Relaxed structures: Ca2SrPBi

The outermost plane of Bi on both faces of a (110) film of Ca2SrPBi was replaced by As or Sb. The film has 15 atoms in its cell. They relaxed, at the in-plane lattice that an earlier step gave it.

A (110) film of Ca2SrPBi, about 9 Å thick (on the ordered crystal's own axes), relaxed in PBE (GPAW):
15
Lattice="8.6505 0 0 0 6.1424 0 0 0 19.1418" pbc="T T F"
Bi 0 0 6.456
P 4.325 3.071 6.489
Sr 4.325 0 6.558
Ca 1.629 3.071 6.599
Ca 7.022 3.071 6.599
Ca 1.564 0 9.571
P 4.325 0 9.571
Ca 7.086 0 9.571
Bi 0 3.071 9.571
Sr 4.325 3.071 9.571
Ca 1.629 3.071 12.543
Ca 7.022 3.071 12.543
Sr 4.325 0 12.584
Bi 0 0 12.686
P 4.325 3.071 12.653

A (110) film of Ca2SrPBi, about 9 Å thick (on the ordered crystal's own axes), with As for the outermost Bi, relaxed in PBE (GPAW):
15
Lattice="8.6505 0 0 0 6.1424 0 0 0 19.2331" pbc="T T F"
P 4.325 3.071 6.527
Sr 4.325 0 6.632
Ca 1.608 3.071 6.737
Ca 7.042 3.071 6.737
As 0 0 6.855
Ca 1.53 0 9.617
P 4.325 0 9.617
Ca 7.12 0 9.617
Bi 0 3.071 9.617
Sr 4.325 3.071 9.617
As 0 0 12.378
Ca 1.608 3.071 12.496
Ca 7.042 3.071 12.496
Sr 4.325 0 12.601
P 4.325 3.071 12.706

A (110) film of Ca2SrPBi, about 9 Å thick (on the ordered crystal's own axes), with Sb for the outermost Bi, relaxed in PBE (GPAW):
15
Lattice="8.6505 0 0 0 6.1424 0 0 0 19.2331" pbc="T T F"
P 4.325 3.071 6.533
Sb 0 0 6.603
Sr 4.325 0 6.612
Ca 1.62 3.071 6.669
Ca 7.031 3.071 6.669
Ca 1.553 0 9.617
P 4.325 0 9.617
Ca 7.097 0 9.617
Bi 0 3.071 9.617
Sr 4.325 3.071 9.617
Sb 0 0 12.63
Sr 4.325 0 12.622
Ca 1.62 3.071 12.565
Ca 7.031 3.071 12.565
P 4.325 3.071 12.7
